Relaxed crystal structures

Cd2SiAs2Br2 (P-4m2), relaxed in r2SCAN+rVV10:
{"group": "P-4m2", "cell": {"a": 3.976, "c": 12.131}, "sites": [["Si", "1a", 0, 0, 0], ["As", "2g", 0, 0.5, 0.1117], ["Cd", "2f", 0.5, 0.5, 0.25], ["Br", "2g", 0, 0.5, 0.6102]]}

Cd6Si2As5I5 (C2), relaxed in r2SCAN+rVV10:
{"group": "C2", "cell": {"a": 12.894, "b": 6.043, "c": 13.931, "beta": 92.64}, "sites": [["Si", "4c", 0.849, 0.7504, 0.0445], ["As", "2a", 0, 0.9541, 0], ["As", "4c", 0.2098, 0.5002, 0.0796], ["As", "4c", 0.4022, 0.0529, 0.1813], ["Cd", "4c", 0.0426, 0.2731, 0.1248], ["Cd", "4c", 0.2586, 0.7733, 0.2207], ["Cd", "4c", 0.4415, 0.2797, 0.3363], ["I", "4c", 0.1108, 0.0793, 0.3082], ["I", "4c", 0.2937, 0.5729, 0.4025], ["I", "2b", 0, 0.5285, 0.5]]}

Cd6Si2As5Cl5 (C2), relaxed in r2SCAN+rVV10:
{"group": "C2", "cell": {"a": 12.581, "b": 5.985, "c": 12.028, "beta": 83.18}, "sites": [["Si", "4c", 0.8423, 0.7504, 0.0507], ["As", "2a", 0, 0.9636, 0], ["As", "4c", 0.1916, 0.4932, 0.0928], ["As", "4c", 0.3647, 0.0622, 0.2136], ["Cd", "4c", 0.0136, 0.2661, 0.1567], ["Cd", "4c", 0.2101, 0.7806, 0.2506], ["Cd", "4c", 0.3783, 0.2797, 0.3965], ["Cl", "4c", 0.0551, 0.0379, 0.3338], ["Cl", "4c", 0.2802, 0.6492, 0.4356], ["Cl", "2b", 0, 0.5443, 0.5]]}

Cd6Si2As5Cl5 (C2), relaxed in r2SCAN:
{"group": "C2", "cell": {"a": 12.681, "b": 6.011, "c": 12.18, "beta": 83.46}, "sites": [["Si", "4c", 0.8424, 0.7504, 0.0506], ["As", "2a", 0, 0.9614, 0], ["As", "4c", 0.1933, 0.4955, 0.0919], ["As", "4c", 0.3666, 0.0603, 0.2112], ["Cd", "4c", 0.0162, 0.268, 0.1529], ["Cd", "4c", 0.2133, 0.7797, 0.2501], ["Cd", "4c", 0.3816, 0.2817, 0.3911], ["Cl", "4c", 0.0571, 0.0374, 0.3279], ["Cl", "4c", 0.2775, 0.6375, 0.4335], ["Cl", "2b", 0, 0.5548, 0.5]]}

Cd2SiAs2Br2 (I-42d), relaxed in r2SCAN+rVV10:
{"group": "I-42d", "cell": {"a": 11.775, "c": 21.861}, "sites": [["Si", "16e", 0.0988, 0.1237, 0.0539], ["As", "8d", 0.197, 0.25, 0.125], ["As", "8c", 0, 0, 0.1217], ["As", "16e", 0.2407, 0.0017, 0.0149], ["Cd", "16e", 0.3422, 0.3863, 0.0748], ["Cd", "16e", 0.351, 0.1194, 0.9345], ["Br", "8c", 0, 0, 0.6328], ["Br", "16e", 0.488, 0.2489, 0.0123], ["Br", "8d", 0.7144, 0.25, 0.125]]}

CdGeAs2N4 (P21), relaxed in r2SCAN+rVV10:
{"group": "P2_1", "cell": {"a": 5.685, "b": 5.042, "c": 8.332, "beta": 95.84}, "sites": [["Ge", "2a", 0.0822, 0, 0.1074], ["Cd", "2a", 0.4356, 0.497, 0.0974], ["As", "2a", 0.6143, 0.9963, 0.3314], ["As", "2a", 0.9598, 0.489, 0.3094], ["N", "2a", 0.0441, 0.3701, 0.0963], ["N", "2a", 0.4012, 0.9375, 0.1389], ["N", "2a", 0.8876, 0.8429, 0.2463], ["N", "2a", 0.667, 0.351, 0.3003]]}

CdSi2As3I (Ama2), relaxed in r2SCAN+rVV10:
{"group": "Ama2", "cell": {"a": 6.756, "b": 9.821, "c": 10.266}, "sites": [["Cd", "4b", 0.25, 0.8994, 0.873], ["Si", "4b", 0.25, 0.1186, 0.1517], ["Si", "4a", 0, 0, 0.4955], ["As", "4a", 0, 0, 0.0432], ["As", "4b", 0.25, 0.8718, 0.6177], ["As", "4b", 0.25, 0.1262, 0.385], ["I", "4b", 0.25, 0.2251, 0.7667]]}

CdAl2SiAs4 (I-4), relaxed in r2SCAN+rVV10:
{"group": "I-4", "cell": {"a": 5.693, "c": 11.445}, "sites": [["Al", "2a", 0, 0, 0], ["Al", "2c", 0, 0.5, 0.25], ["Si", "2b", 0, 0, 0.5], ["Cd", "2d", 0, 0.5, 0.75], ["As", "8g", 0.2536, 0.2295, 0.6184]]}
